Relaxed structures: I4/m Ti5Te4(110) on Fm-3m RbI(100)

4 cells of Ti5Te4(110) on 4 of RbI(100), with [001] along [001]; the film is strained by +1.9% and −2.1% in the plane and +0.1% along its normal. The learned potential PET-MAD placed the film on the substrate, for up to three pairs of terminations. DFT then relaxed up to 6 Å on each side of the interface, with the rest of the substrate held and the rest of the film rigid, and the same atoms of each slab alone.

The interface (20 I, 20 Rb, 32 Te and 40 Ti atoms), relaxed in r2SCAN+rVV10:
112
Lattice="5.1726 5.1726 0 -10.3452 10.3452 0 0 0 43.2" pbc="T T F"
Rb 0.001 0.005 6.747
I -2.587 2.59 6.723
I 2.586 2.59 6.723
Rb -5.171 5.177 6.747
Rb 0.001 5.177 6.747
I -7.759 7.763 6.723
I -2.587 7.763 6.723
Rb -5.171 10.35 6.747
Rb -2.576 2.596 10.385
Rb 2.597 2.596 10.385
I -0.005 5.175 10.393
I 5.168 5.175 10.393
Rb -7.748 7.769 10.385
Rb -2.576 7.769 10.385
I -5.178 10.347 10.393
I -0.005 10.347 10.393
Rb 0 0 14.05
I -2.586 2.586 14.05
I 2.586 2.586 14.05
Rb -5.173 5.173 14.05
Rb 0 5.173 14.05
I -7.759 7.759 14.05
I -2.586 7.759 14.05
Rb -5.173 10.345 14.05
Rb 2.523 7.741 17.623
Rb -7.714 7.849 17.622
I -0.023 5.106 17.745
I 5.073 5.123 17.702
I -5.1 5.296 17.701
I -5.078 10.395 17.743
Rb -2.462 7.837 17.776
Rb -7.813 12.831 17.778
I 2.316 7.734 21.126
I -7.676 8.089 21.123
Rb 4.862 5.06 21.309
Rb -5.002 5.541 21.305
Rb -0.145 4.97 21.436
Rb -4.912 10.548 21.431
I -2.153 7.994 21.661
I -7.933 12.559 21.661
Te -0.81 2.196 24.468
Te 1.761 4.852 24.5
Te -4.777 8.66 24.502
Te -2.121 11.23 24.468
Ti 1.94 2.101 24.752
Ti -2.027 8.479 24.753
Ti 4.445 4.671 25.131
Ti -4.596 5.975 25.129
Te -1.866 5.795 25.238
Te 0.704 8.404 25.198
Te -8.329 9.716 25.199
Te -5.72 12.287 25.237
Ti -0.109 4.069 26.421
Ti 2.498 6.676 26.427
Ti -6.6 7.923 26.428
Ti -3.993 10.531 26.421
Ti 0.367 1.154 26.915
Ti 2.814 3.605 26.918
Ti -3.528 7.608 26.918
Ti -1.077 10.056 26.915
Ti -3.239 4.575 27.3
Ti -0.62 7.168 27.307
Ti -7.094 11.039 27.307
Ti -4.501 13.658 27.3
Te -1.442 2.821 28.483
Te 1.154 5.406 28.473
Te -5.329 9.268 28.473
Te -2.745 11.864 28.484
Ti 1.277 2.682 29.083
Ti 3.864 5.268 29.083
Ti -5.188 6.561 29.083
Ti -2.602 9.148 29.083
Te -2.432 6.382 29.283
Te 0.154 8.969 29.283
Te -8.898 10.262 29.283
Te -6.311 12.848 29.283
Te 0.469 3.485 31.615
Te 3.055 6.071 31.615
Te -5.997 7.364 31.615
Te -3.411 9.95 31.615
Ti 0.64 0.721 31.816
Ti 3.226 3.308 31.816
Ti -3.24 7.187 31.816
Ti -0.653 9.773 31.816
Te -3.095 4.458 32.429
Te -0.508 7.044 32.429
Te -6.974 10.923 32.429
Te -4.388 13.51 32.429
Ti -1.311 2.673 33.594
Ti 1.276 5.26 33.594
Ti -5.19 9.139 33.594
Ti -2.604 11.725 33.594
Ti 1.638 2.317 33.97
Ti 4.224 4.904 33.97
Ti -4.828 6.197 33.97
Ti -2.242 8.783 33.97
Ti -1.897 5.847 34.505
Ti 0.69 8.433 34.505
Ti -8.362 9.726 34.505
Ti -5.776 12.313 34.505
Te -0.124 4.072 35.686
Te 2.462 6.659 35.686
Te -6.59 7.952 35.686
Te -4.003 10.538 35.686
Ti 0.033 1.331 35.923
Ti 2.619 3.917 35.923
Ti -3.847 7.796 35.923
Ti -1.26 10.383 35.923
Te -3.727 5.089 36.468
Te -1.141 7.676 36.468
Te -7.606 11.555 36.468
Te -5.02 14.141 36.468

The strained slab of I4/m Ti5Te4(110) alone (32 Te and 40 Ti atoms), relaxed in r2SCAN+rVV10:
72
Lattice="5.1726 5.1726 0 -10.3452 10.3452 0 0 0 25.6" pbc="T T F"
Te -0.834 2.203 6.796
Te 1.752 4.79 6.796
Te -4.713 8.669 6.796
Te -2.127 11.255 6.796
Ti 1.873 2.083 7.357
Ti 4.459 4.669 7.357
Ti -4.593 5.962 7.357
Ti -2.006 8.548 7.357
Te -1.864 5.819 7.565
Te 0.723 8.405 7.565
Te -8.329 9.698 7.565
Te -5.743 12.285 7.565
Ti -0.114 4.07 8.756
Ti 2.472 6.657 8.756
Ti -6.58 7.95 8.756
Ti -3.993 10.536 8.756
Ti 0.282 1.089 9.276
Ti 2.868 3.675 9.276
Ti -3.597 7.554 9.276
Ti -1.011 10.141 9.276
Ti -3.222 4.59 9.652
Ti -0.636 7.176 9.652
Ti -7.102 11.056 9.652
Ti -4.515 13.642 9.652
Te -1.45 2.821 10.816
Te 1.136 5.408 10.816
Te -5.33 9.287 10.816
Te -2.744 11.873 10.816
Ti 1.271 2.689 11.435
Ti 3.857 5.276 11.435
Ti -5.195 6.569 11.435
Ti -2.609 9.155 11.435
Te -2.438 6.39 11.635
Te 0.148 8.976 11.635
Te -8.904 10.269 11.635
Te -6.318 12.855 11.635
Te 0.462 3.492 13.967
Te 3.048 6.078 13.967
Te -6.004 7.372 13.967
Te -3.417 9.958 13.967
Ti 0.633 0.729 14.168
Ti 3.219 3.315 14.168
Ti -3.246 7.195 14.168
Ti -0.66 9.781 14.168
Te -3.101 4.465 14.781
Te -0.515 7.052 14.781
Te -6.981 10.931 14.781
Te -4.394 13.517 14.781
Ti -1.317 2.681 15.946
Ti 1.269 5.267 15.946
Ti -5.197 9.146 15.946
Ti -2.611 11.733 15.946
Ti 1.631 2.325 16.322
Ti 4.218 4.911 16.322
Ti -4.835 6.205 16.322
Ti -2.248 8.791 16.322
Ti -1.903 5.854 16.858
Ti 0.683 8.441 16.858
Ti -8.369 9.734 16.858
Ti -5.783 12.32 16.858
Te -0.131 4.08 18.038
Te 2.456 6.666 18.038
Te -6.596 7.96 18.038
Te -4.01 10.546 18.038
Ti 0.026 1.338 18.275
Ti 2.612 3.925 18.275
Ti -3.853 7.804 18.275
Ti -1.267 10.39 18.275
Te -3.734 5.097 18.821
Te -1.147 7.683 18.821
Te -7.613 11.563 18.821
Te -5.027 14.149 18.821
